Relaxed crystal structures

Y (Fm-3m), relaxed in r2SCAN:
{"group": "Fm-3m", "cell": {"a": 5.1}, "sites": [["Y", "4a", 0, 0, 0]]}

Y2Se (Cmcm), relaxed in r2SCAN:
{"group": "Cmcm", "cell": {"a": 3.88, "b": 14.892, "c": 5.799}, "sites": [["Y", "4c", 0, 0.0544, 0.25], ["Y", "4c", 0, 0.3394, 0.25], ["Se", "4c", 0, 0.6956, 0.25]]}

Y2Se (R-3m), relaxed in r2SCAN:
{"group": "R-3m", "cell": {"a": 3.879, "c": 19.413}, "sites": [["Y", "6c", 0, 0, 0.2426], ["Se", "3a", 0, 0, 0]]}
